Relaxed structures: Fm-3m KBr(100) on I4/mmm BaO2(110)

6 cells of KBr(100) on 7 of BaO2(110), with [01-3] along [1-13]; the film is strained by +2.5% and −3.0% in the plane and +0.4% along its normal. The learned potential PET-MAD placed the film on the substrate, for up to three pairs of terminations. DFT then relaxed up to 6 Å on each side of the interface, with the rest of the substrate held and the rest of the film rigid, and the same atoms of each slab alone.

The interface (49 Ba, 36 Br, 36 K and 98 O atoms), relaxed in r2SCAN+rVV10:
219
Lattice="-9.6887 4.2127 0 -1.2749 -12.6382 0 0 0 50.4" pbc="T T F"
O -3.367 -10.991 7.363
O -4.532 -10.077 7.366
Ba -6.628 -8.429 7.356
Ba -2.294 -8.429 7.356
O -8.721 -6.778 7.363
O -4.386 -6.778 7.363
O -9.886 -5.864 7.366
O -5.551 -5.864 7.366
O -1.217 -5.864 7.366
Ba -7.648 -4.216 7.356
Ba -3.314 -4.216 7.356
O -9.741 -2.565 7.363
O -5.406 -2.565 7.363
O -1.072 -2.565 7.363
O -6.571 -1.651 7.366
O -2.237 -1.651 7.366
Ba -8.668 -0.004 7.356
Ba -4.334 -0.003 7.356
O -6.426 1.648 7.363
O -7.591 2.562 7.366
Ba -9.688 4.209 7.356
O -1.858 -12.18 9.973
Ba -3.952 -10.536 10
O -6.045 -8.884 9.967
O -1.711 -8.884 9.967
O -7.213 -7.967 9.973
O -2.878 -7.967 9.973
Ba -9.307 -6.323 10
Ba -4.972 -6.323 10
Ba -0.638 -6.323 10
O -7.065 -4.671 9.967
O -2.731 -4.671 9.967
O -8.232 -3.755 9.973
O -3.898 -3.755 9.973
Ba -5.992 -2.11 10
Ba -1.658 -2.11 10
O -8.085 -0.458 9.967
O -3.75 -0.458 9.967
O -9.252 0.458 9.973
O -4.918 0.458 9.973
Ba -7.012 2.102 10
O -9.105 3.755 9.967
O -3.367 -10.992 12.684
O -4.537 -10.071 12.684
Ba -6.629 -8.425 12.684
Ba -2.295 -8.425 12.684
O -8.721 -6.78 12.684
O -4.386 -6.78 12.684
O -9.892 -5.859 12.684
O -5.557 -5.859 12.684
O -1.223 -5.859 12.684
Ba -7.649 -4.213 12.684
Ba -3.315 -4.213 12.684
O -9.741 -2.567 12.684
O -5.406 -2.567 12.684
O -1.072 -2.567 12.684
O -6.577 -1.646 12.684
O -2.243 -1.646 12.684
Ba -8.669 0 12.684
Ba -4.334 0 12.684
Ba 0 0 12.684
O -6.426 1.646 12.684
O -7.597 2.567 12.684
O -1.86 -12.178 15.364
Ba -3.952 -10.532 15.364
O -6.044 -8.886 15.364
O -1.709 -8.886 15.364
O -7.215 -7.965 15.364
O -2.88 -7.965 15.364
Ba -9.306 -6.319 15.364
Ba -4.972 -6.319 15.364
Ba -0.638 -6.319 15.364
O -7.064 -4.673 15.364
O -2.729 -4.673 15.364
O -8.235 -3.752 15.364
O -3.9 -3.752 15.364
Ba -5.992 -2.106 15.364
Ba -1.657 -2.106 15.364
O -8.083 -0.461 15.364
O -3.749 -0.461 15.364
O -9.254 0.461 15.364
O -4.92 0.461 15.364
Ba -7.011 2.106 15.364
O -9.103 3.752 15.364
O -3.367 -10.992 18.044
O -4.537 -10.071 18.044
Ba -6.629 -8.425 18.044
Ba -2.295 -8.425 18.044
O -8.721 -6.78 18.044
O -4.386 -6.78 18.044
O -9.892 -5.859 18.044
O -5.557 -5.859 18.044
O -1.223 -5.859 18.044
Ba -7.649 -4.213 18.044
Ba -3.315 -4.213 18.044
O -9.741 -2.567 18.044
O -5.406 -2.567 18.044
O -1.072 -2.567 18.044
O -6.577 -1.646 18.044
O -2.243 -1.646 18.044
Ba -8.669 0 18.044
Ba -4.334 0 18.044
Ba 0 0 18.044
O -6.426 1.646 18.044
O -7.597 2.567 18.044
O -1.861 -12.162 20.747
O -6.05 -8.91 20.739
O -1.719 -8.878 20.741
O -7.21 -7.994 20.743
O -2.881 -7.961 20.739
Ba -9.283 -6.309 20.72
Ba -5.005 -6.324 20.714
O -2.733 -4.679 20.743
O -3.902 -3.77 20.742
Ba -10.317 -2.12 20.742
Ba -5.994 -2.075 20.744
Ba -1.642 -2.111 20.72
O -8.1 -0.473 20.743
O -3.74 -0.434 20.729
O -9.259 0.442 20.733
O -4.903 0.48 20.746
Ba -7.03 2.094 20.743
Ba -3.948 -10.518 20.754
O -7.056 -4.642 20.755
O -8.216 -3.727 20.759
O -9.111 3.775 20.756
O -4.426 -6.795 23.215
O -9.842 -5.819 23.233
O -2.256 -1.659 23.224
Ba -3.34 -4.239 23.323
O -5.385 -2.532 23.325
O -6.483 1.611 23.339
Ba -1.272 -12.573 23.356
Ba -6.662 -8.484 23.373
Ba -2.295 -8.383 23.378
O -8.699 -6.753 23.362
O -1.215 -5.877 23.364
Ba -7.599 -4.204 23.4
O -1.083 -2.539 23.407
Ba -8.72 0.022 23.396
Ba -4.277 -0.028 23.37
O -7.629 2.554 23.424
O -3.343 -10.952 23.507
O -4.522 -10.057 23.526
O -5.571 -5.907 23.519
O -6.525 -1.593 23.483
O -9.759 -2.582 23.6
K -3.819 -10.253 26.257
K -9.836 -3.117 26.479
Br -3.396 -7.017 26.566
K -6.755 -6.624 26.602
Br -10.208 -6.369 26.6
Br -2.89 -0.731 26.61
K -6.213 -0.399 26.561
Br -7.043 -9.793 26.661
Br -6.5 -3.538 26.698
K -9.026 3.09 26.746
Br -9.466 -0.001 26.753
K -3.092 -3.846 26.909
Br -3.781 -10.191 29.846
K -7.069 -9.833 29.905
K -3.458 -7.059 29.866
Br -6.798 -6.669 29.889
K -10.163 -6.317 29.857
K -6.522 -3.512 29.932
Br -9.828 -3.16 29.868
K -2.831 -0.679 29.892
Br -6.158 -0.357 29.878
Br -9.169 3.139 29.939
Br -3.144 -3.867 30.007
K -9.467 -0.024 29.973
K -3.785 -10.187 33.182
Br -7.121 -9.836 33.182
Br -3.466 -7.028 33.182
K -6.802 -6.677 33.182
Br -10.137 -6.326 33.182
K -3.147 -3.868 33.182
Br -6.483 -3.517 33.182
K -9.819 -3.166 33.182
Br -2.829 -0.709 33.182
K -6.164 -0.358 33.182
Br -9.5 -0.007 33.182
K -9.181 3.153 33.182
Br -3.785 -10.187 36.466
K -7.121 -9.836 36.466
K -3.466 -7.028 36.466
Br -6.802 -6.677 36.466
K -10.137 -6.326 36.466
Br -3.147 -3.868 36.466
K -6.483 -3.517 36.466
Br -9.819 -3.166 36.466
K -2.829 -0.709 36.466
Br -6.164 -0.358 36.466
K -9.5 -0.007 36.466
Br -9.181 3.153 36.466
Br -7.126 -9.837 39.745
Br -3.471 -7.028 39.745
Br -10.143 -6.326 39.745
Br -6.488 -3.517 39.745
Br -2.834 -0.709 39.745
Br -9.505 -0.007 39.745
K -3.772 -10.18 39.754
K -6.789 -6.67 39.754
K -3.134 -3.861 39.754
K -9.806 -3.159 39.754
K -6.151 -0.351 39.754
K -9.168 3.16 39.754
Br -3.783 -10.19 43.033
K -7.118 -9.838 43.017
K -3.463 -7.029 43.017
Br -6.8 -6.679 43.033
K -10.135 -6.327 43.017
Br -3.145 -3.871 43.033
K -6.48 -3.518 43.017
Br -9.817 -3.169 43.033
K -2.826 -0.71 43.017
Br -6.162 -0.36 43.033
K -9.497 -0.008 43.017
Br -9.179 3.15 43.033

The strained slab of Fm-3m KBr(100) alone (36 Br and 36 K atoms), relaxed in r2SCAN+rVV10:
72
Lattice="-9.6887 4.2127 0 -1.2749 -12.6382 0 0 0 30.24" pbc="T T F"
Br -7.111 -9.834 6.915
Br -3.459 -7.024 6.913
K -6.791 -6.676 6.94
Br -10.124 -6.324 6.91
Br -6.472 -3.513 6.921
K -9.809 -3.165 6.948
Br -2.812 -0.705 6.92
K -6.15 -0.356 6.949
Br -9.491 -0.005 6.921
K -9.165 3.154 6.949
K -3.769 -10.184 6.951
K -3.135 -3.866 6.956
Br -3.779 -10.187 10.204
K -7.108 -9.838 10.194
K -3.464 -7.027 10.19
Br -6.799 -6.677 10.204
K -10.136 -6.327 10.19
Br -3.146 -3.868 10.21
K -6.487 -3.518 10.195
Br -9.82 -3.167 10.206
K -2.826 -0.711 10.192
Br -6.162 -0.358 10.209
K -9.494 -0.007 10.197
Br -9.176 3.154 10.208
K -3.791 -10.187 13.479
Br -7.127 -9.836 13.479
Br -3.472 -7.027 13.479
K -6.808 -6.676 13.479
Br -10.144 -6.325 13.479
K -3.153 -3.868 13.479
Br -6.489 -3.517 13.479
K -9.825 -3.166 13.479
Br -2.835 -0.708 13.479
K -6.17 -0.357 13.479
Br -9.506 -0.006 13.479
K -9.187 3.154 13.479
Br -3.791 -10.187 16.763
K -7.127 -9.836 16.763
K -3.472 -7.027 16.763
Br -6.808 -6.676 16.763
K -10.144 -6.325 16.763
Br -3.153 -3.868 16.763
K -6.489 -3.517 16.763
Br -9.825 -3.166 16.763
K -2.835 -0.708 16.763
Br -6.17 -0.357 16.763
K -9.506 -0.006 16.763
Br -9.187 3.154 16.763
Br -7.132 -9.836 20.042
Br -3.477 -7.027 20.042
Br -10.149 -6.325 20.042
Br -6.494 -3.517 20.042
Br -2.84 -0.708 20.042
Br -9.511 -0.006 20.042
K -3.778 -10.18 20.052
K -6.795 -6.669 20.052
K -3.14 -3.861 20.052
K -9.812 -3.159 20.052
K -6.157 -0.35 20.052
K -9.175 3.16 20.052
Br -3.788 -10.189 23.331
K -7.124 -9.837 23.314
K -3.469 -7.028 23.314
Br -6.806 -6.679 23.331
K -10.141 -6.326 23.314
Br -3.151 -3.87 23.331
K -6.486 -3.518 23.314
Br -9.823 -3.168 23.331
K -2.832 -0.709 23.314
Br -6.168 -0.36 23.331
K -9.504 -0.007 23.314
Br -9.185 3.151 23.331
